Relaxed structures from a DFT study of atomic N adsorbed on Mo(110)

They can include metastable forms and reference structures, such as a clean host or a free molecule. Learned potentials proposed many of the starting structures, and made any amorphous part.

A slab (Mo64N), relaxed in rev-vdW-DF2 with the first 32 atoms held:
65
Lattice="10.9074 0 0 -3.6358 10.2836 0 0 0 20" pbc="T T F"
Mo 0 0 6
Mo 2.727 0 6
Mo 5.454 0 6
Mo 8.181 0 6
Mo -0.909 2.571 6
Mo 1.818 2.571 6
Mo 4.545 2.571 6
Mo 7.272 2.571 6
Mo -1.818 5.142 6
Mo 0.909 5.142 6
Mo 3.636 5.142 6
Mo 6.363 5.142 6
Mo -2.727 7.713 6
Mo 0 7.713 6
Mo 2.727 7.713 6
Mo 5.454 7.713 6
Mo 0.909 1.285 8.226
Mo 3.636 1.285 8.226
Mo 6.363 1.285 8.226
Mo 9.089 1.285 8.226
Mo 0 3.856 8.226
Mo 2.727 3.856 8.226
Mo 5.454 3.856 8.226
Mo 8.181 3.856 8.226
Mo -0.909 6.427 8.226
Mo 1.818 6.427 8.226
Mo 4.545 6.427 8.226
Mo 7.272 6.427 8.226
Mo -1.818 8.998 8.226
Mo 0.909 8.998 8.226
Mo 3.636 8.998 8.226
Mo 6.363 8.998 8.226
Mo 0 0 10.427
Mo 1.844 2.607 10.425
Mo 5.428 7.676 10.425
Mo 2.715 0.017 10.477
Mo 5.454 0 10.462
Mo -0.89 2.565 10.477
Mo 4.558 2.568 10.467
Mo 7.296 2.554 10.475
Mo -1.818 5.142 10.462
Mo 3.636 5.142 10.463
Mo 6.37 5.13 10.467
Mo 0.902 5.154 10.467
Mo -0.024 7.73 10.475
Mo 2.713 7.715 10.467
Mo 8.161 7.718 10.477
Mo 4.556 10.267 10.477
Mo 9.152 1.241 12.649
Mo 3.668 1.292 12.599
Mo 6.393 1.276 12.603
Mo 0.986 1.395 12.646
Mo 5.466 3.848 12.603
Mo 8.2 3.831 12.603
Mo -0.004 3.889 12.598
Mo 2.739 3.874 12.6
Mo 1.805 6.436 12.603
Mo 4.532 6.41 12.6
Mo 7.276 6.395 12.599
Mo -0.928 6.453 12.603
Mo 6.286 8.889 12.646
Mo -1.88 9.042 12.648
Mo 0.879 9.008 12.603
Mo 3.604 8.992 12.598
N 0.001 0 13.605

A slab (Mo64N), relaxed in rev-vdW-DF2 with the first 32 atoms held:
65
Lattice="10.9074 0 0 -3.6358 10.2836 0 0 0 20" pbc="T T F"
Mo 0 0 6
Mo 2.727 0 6
Mo 5.454 0 6
Mo 8.181 0 6
Mo -0.909 2.571 6
Mo 1.818 2.571 6
Mo 4.545 2.571 6
Mo 7.272 2.571 6
Mo -1.818 5.142 6
Mo 0.909 5.142 6
Mo 3.636 5.142 6
Mo 6.363 5.142 6
Mo -2.727 7.713 6
Mo 0 7.713 6
Mo 2.727 7.713 6
Mo 5.454 7.713 6
Mo 0.909 1.285 8.226
Mo 3.636 1.285 8.226
Mo 6.363 1.285 8.226
Mo 9.089 1.285 8.226
Mo 0 3.856 8.226
Mo 2.727 3.856 8.226
Mo 5.454 3.856 8.226
Mo 8.181 3.856 8.226
Mo -0.909 6.427 8.226
Mo 1.818 6.427 8.226
Mo 4.545 6.427 8.226
Mo 7.272 6.427 8.226
Mo -1.818 8.998 8.226
Mo 0.909 8.998 8.226
Mo 3.636 8.998 8.226
Mo 6.363 8.998 8.226
Mo 7.269 2.55 10.437
Mo 0.019 7.723 10.437
Mo -0.001 0.001 10.46
Mo 2.727 0 10.466
Mo 1.814 2.573 10.455
Mo 4.545 2.571 10.466
Mo 9.99 2.57 10.476
Mo -1.818 5.142 10.469
Mo 3.634 5.142 10.46
Mo 6.366 5.133 10.476
Mo 0.907 5.15 10.476
Mo -2.718 7.713 10.476
Mo 2.73 7.711 10.461
Mo 5.454 7.713 10.455
Mo 1.82 10.282 10.47
Mo 4.547 10.281 10.461
Mo 0.903 1.285 12.621
Mo 3.634 1.286 12.583
Mo 6.387 1.285 12.602
Mo 9.09 1.293 12.602
Mo 0.115 3.775 12.608
Mo 5.458 3.842 12.576
Mo 2.725 3.862 12.621
Mo 1.811 6.424 12.602
Mo 4.536 6.432 12.611
Mo 7.182 6.491 12.648
Mo -1.803 8.999 12.576
Mo 0.917 8.976 12.602
Mo 3.643 8.993 12.602
Mo 6.355 9.005 12.611
Mo 8.186 3.88 12.684
Mo -0.929 6.415 12.685
N 8.656 5.449 13.742
